Relaxed structures: In0.9375Ga0.0625As/In0.875Al0.125P on In0.75Al0.25As(001)

Each layer is strained to the substrate's lattice, and an alloy is one quasirandom cell.

Bulk In0.875Al0.125P, strained in its (001) plane (In0.875Al0.125P), relaxed in r2SCAN+rVV10:
{"group": "C2", "cell": {"a": 11.962, "b": 11.962, "c": 11.312, "beta": 90.0}, "sites": [["Al", "4c", 0.1229, 0.6248, 0.3777], ["In", "4c", 0.1227, 0.6249, 0.8723], ["In", "4c", 0.1248, 0.3773, 0.1269], ["In", "4c", 0.1249, 0.8728, 0.6222], ["In", "4c", 0.1251, 0.8728, 0.1284], ["In", "4c", 0.1251, 0.3772, 0.6226], ["In", "4c", 0.1274, 0.1248, 0.3777], ["In", "4c", 0.1274, 0.1252, 0.8723], ["P", "2a", 0, 0.2511, 0], ["P", "2a", 0, 0.7502, 0], ["P", "2b", 0, 0.25, 0.5], ["P", "2b", 0, 0.7376, 0.5], ["P", "4c", 0.0004, 0.9996, 0.253], ["P", "4c", 0.0063, 0.5061, 0.2581], ["P", "4c", 0.2431, 0.7445, 0.2608], ["P", "4c", 0.2438, 0.506, 0.4922], ["P", "4c", 0.2495, 0.4994, 0.9972], ["P", "4c", 0.2499, 0.2502, 0.2502]]}

A superlattice of the two layers (3 Al, 24 As, 1 Ga, 44 In and 24 P atoms), relaxed in r2SCAN:
96
Lattice="8.4584 0 0 0 8.4584 0 0 0 35.4138" pbc="T T T"
In 0.011 0.011 0.721
In 4.218 0.011 0.778
In 0.013 4.22 0.767
In 4.218 4.22 0.789
As 2.099 0.018 2.317
As 6.36 0.01 2.283
As 2.109 4.213 2.338
As 6.351 4.221 2.303
In 2.11 6.35 3.845
In 6.35 6.349 3.825
In 2.11 2.11 3.905
In 6.35 2.111 3.85
As 4.256 2.113 5.427
As 8.433 2.114 5.436
As 4.237 6.346 5.374
As 8.452 6.345 5.382
In 4.257 4.254 6.951
In 8.432 4.254 6.955
In 4.257 8.435 6.951
In 8.432 8.435 6.954
As 2.115 0 8.451
As 2.114 4.23 8.457
As 6.345 8.359 8.549
As 6.346 4.329 8.555
In 2.111 2.111 9.992
In 6.348 2.111 9.994
In 2.111 6.348 9.991
Ga 6.348 6.349 9.99
As 4.33 6.349 11.422
As 8.358 6.357 11.441
As 0 2.1 11.54
As 4.23 2.11 11.521
In 4.253 4.257 13.008
In 8.434 4.256 13.02
In 4.252 8.431 13.026
In 8.432 8.43 13.072
As 2.12 4.256 14.528
As 6.338 4.237 14.582
As 2.136 8.433 14.577
As 6.317 8.451 14.631
In 2.144 2.137 16.079
In 6.312 2.137 16.139
In 2.144 6.322 16.134
In 6.311 6.322 16.159
As 0.015 2.113 17.604
As 0.007 6.345 17.639
As 4.21 2.227 17.713
As 4.218 6.232 17.747
In 4.218 0.011 19.148
In 0.009 0.011 19.158
In 0.008 4.217 19.152
Al 4.219 4.218 19.179
P 2.214 4.212 20.517
P 6.243 4.218 20.487
P 2.116 0.016 20.6
P 6.341 0.009 20.568
In 2.132 2.132 22.037
In 6.326 2.131 21.988
In 2.131 6.326 21.979
In 6.325 6.326 21.96
P 8.435 2.122 23.445
P 4.235 6.344 23.421
P 8.451 6.334 23.39
P 4.253 2.113 23.477
In 4.255 4.253 24.877
In 8.431 4.251 24.867
In 4.254 8.434 24.884
In 8.431 8.433 24.876
P 2.112 4.231 26.256
P 2.122 8.457 26.287
P 6.346 4.336 26.355
P 6.332 8.351 26.384
In 2.136 2.132 27.7
In 6.326 2.131 27.701
In 2.134 6.327 27.699
Al 6.329 6.325 27.7
P 8.354 6.343 28.991
P 0.001 2.112 29.089
P 4.337 6.24 29.076
P 4.233 2.216 29.173
Al 4.253 4.251 30.457
In 8.437 4.254 30.465
In 4.254 8.433 30.464
In 8.435 8.43 30.47
P 6.235 4.236 31.82
P 2.224 4.256 31.766
P 2.118 8.437 31.866
P 6.342 8.453 31.923
In 2.14 2.142 33.242
In 6.321 2.143 33.3
In 2.14 6.32 33.292
In 6.32 6.318 33.318
P 0.017 2.139 34.69
P 4.213 2.12 34.744
P 0.01 6.321 34.72
P 4.22 6.34 34.775
